Relaxed crystal structures

Y4CAsS2 (I4/mmm), relaxed in r2SCAN:
{"group": "I4/mmm", "cell": {"a": 5.547, "c": 10.938}, "sites": [["Y", "4c", 0, 0.5, 0], ["Y", "4e", 0, 0, 0.2233], ["C", "2a", 0, 0, 0], ["As", "2b", 0, 0, 0.5], ["S", "4d", 0, 0.5, 0.25]]}

Y3C6S2 (P-3m1), relaxed in r2SCAN:
{"group": "P-3m1", "cell": {"a": 4.275, "c": 10.067}, "sites": [["Y", "1a", 0, 0, 0], ["S", "2d", "1/3", "2/3", 0.1453], ["Y", "2d", "2/3", "1/3", 0.2804], ["C", "6h", 0.3333, 0, 0.5]]}

YBCS (Immm), relaxed in r2SCAN:
{"group": "Immm", "cell": {"a": 3.8, "b": 3.719, "c": 15.887}, "sites": [["Y", "4i", 0, 0, 0.1321], ["S", "4i", 0, 0, 0.3126], ["B", "4f", 0.2132, 0.5, 0], ["C", "4h", 0, 0.3145, 0.5]]}

YZrS2 (P4/mmm), relaxed in r2SCAN:
{"group": "P4/mmm", "cell": {"a": 3.802, "c": 5.378}, "sites": [["Y", "1a", 0, 0, 0], ["Zr", "1d", 0.5, 0.5, 0.5], ["S", "1c", 0.5, 0.5, 0], ["S", "1b", 0, 0, 0.5]]}

Y3C4S (I4/mmm), relaxed in r2SCAN:
{"group": "I4/mmm", "cell": {"a": 3.746, "c": 18.336}, "sites": [["S", "2a", 0, 0, 0], ["Y", "2b", 0, 0, 0.5], ["Y", "4e", 0, 0, 0.1694], ["C", "4e", 0, 0, 0.2963], ["C", "4e", 0, 0, 0.3674]]}

Y3C4S (Immm), relaxed in r2SCAN:
{"group": "Immm", "cell": {"a": 3.71, "b": 11.188, "c": 6.12}, "sites": [["Y", "2a", 0, 0, 0], ["S", "2c", 0, 0, 0.5], ["Y", "4g", 0, 0.3185, 0], ["C", "8l", 0, 0.3408, 0.3933]]}

Y3C4S (P4/mmm), relaxed in r2SCAN:
{"group": "P4/mmm", "cell": {"a": 3.679, "c": 9.024}, "sites": [["Y", "1a", 0, 0, 0], ["S", "1c", 0.5, 0.5, 0], ["Y", "2h", 0.5, 0.5, 0.2943], ["C", "2g", 0, 0, 0.2735], ["C", "2g", 0, 0, 0.4267]]}

Y2ScC4S (Imm2), relaxed in r2SCAN:
{"group": "Imm2", "cell": {"a": 3.625, "b": 5.974, "c": 11.018}, "sites": [["Y", "2a", 0, 0, 0.981], ["S", "2b", 0, 0.5, 0.0013], ["Y", "2a", 0, 0, 0.3135], ["Sc", "2a", 0, 0, 0.6757], ["C", "4d", 0, 0.3903, 0.323], ["C", "4d", 0, 0.3913, 0.6494]]}

Y2ScC4S (Immm), relaxed in r2SCAN:
{"group": "Immm", "cell": {"a": 3.612, "b": 10.968, "c": 6.119}, "sites": [["Sc", "2a", 0, 0, 0], ["S", "2c", 0, 0, 0.5], ["Y", "4g", 0, 0.3177, 0], ["C", "8l", 0, 0.3487, 0.3935]]}

LaY2C4S (Immm), relaxed in r2SCAN:
{"group": "Immm", "cell": {"a": 3.815, "b": 11.531, "c": 6.139}, "sites": [["La", "2a", 0, 0, 0], ["S", "2c", 0, 0, 0.5], ["Y", "4g", 0, 0.3199, 0], ["C", "8l", 0, 0.3309, 0.3939]]}
